Relaxed structures: R-3m Bi2Te2S(0001) on R-3m Sb2Te2Se(0001)

1 cell of Bi2Te2S(0001) on 1 of Sb2Te2Se(0001), with [2-1-10] along [1-210]; the film is strained by −1.4% and −1.4% in the plane and +1.5% along its normal. The learned potential PET-MAD placed the film on the substrate, for up to three pairs of terminations. DFT then relaxed up to 6 Å on each side of the interface, with the rest of the substrate held and the rest of the film rigid, and the same atoms of each slab alone.

The interface (6 Bi, 3 S, 6 Sb, 3 Se and 12 Te atoms), relaxed in r2SCAN+rVV10:
30
Lattice="4.1991 0 0 -2.0995 3.6365 0 0 0 71.68" pbc="T T F"
Te -2.095 3.635 6.693
Sb 2.103 1.214 8.416
Se 0.006 2.427 10.213
Sb 0 0 12.007
Te 2.099 1.212 13.741
Te 0 2.424 16.85
Sb 0 0 18.584
Se 2.099 1.212 20.366
Sb 0 2.424 22.147
Te 0 0 23.882
Te 2.099 1.212 26.991
Sb 0 2.424 28.725
Se 4.194 0.003 30.514
Sb 2.089 1.217 32.297
Te -0.01 2.429 34.027
Te 0.001 0.018 37.175
Bi 2.102 1.23 38.975
S -0.001 2.443 40.737
Bi -0.004 0.02 42.494
Te 2.096 1.232 44.298
Te -0.004 2.444 47.524
Bi -0.004 0.02 49.327
S 2.096 1.232 51.083
Bi -0.004 2.444 52.839
Te -0.004 0.02 54.642
Te 2.096 1.232 57.869
Bi -0.004 2.444 59.672
S -0.004 0.025 61.423
Bi 2.094 1.24 63.19
Te -0.003 2.451 64.991

The strained slab of R-3m Bi2Te2S(0001) alone (6 Bi, 3 S and 6 Te atoms), relaxed in r2SCAN+rVV10:
15
Lattice="4.1991 0 0 -2.0995 3.6365 0 0 0 40.96" pbc="T T F"
Te 0.003 0.022 6.573
Bi 2.101 1.236 8.373
S -0.001 2.444 10.139
Bi -0.005 0.019 11.89
Te 2.094 1.231 13.694
Te -0.005 2.443 16.92
Bi -0.005 0.019 18.724
S 2.094 1.231 20.479
Bi -0.005 2.443 22.235
Te -0.005 0.019 24.038
Te 2.094 1.231 27.265
Bi -0.005 2.443 29.068
S -0.005 0.024 30.819
Bi 2.092 1.239 32.586
Te -0.005 2.45 34.387
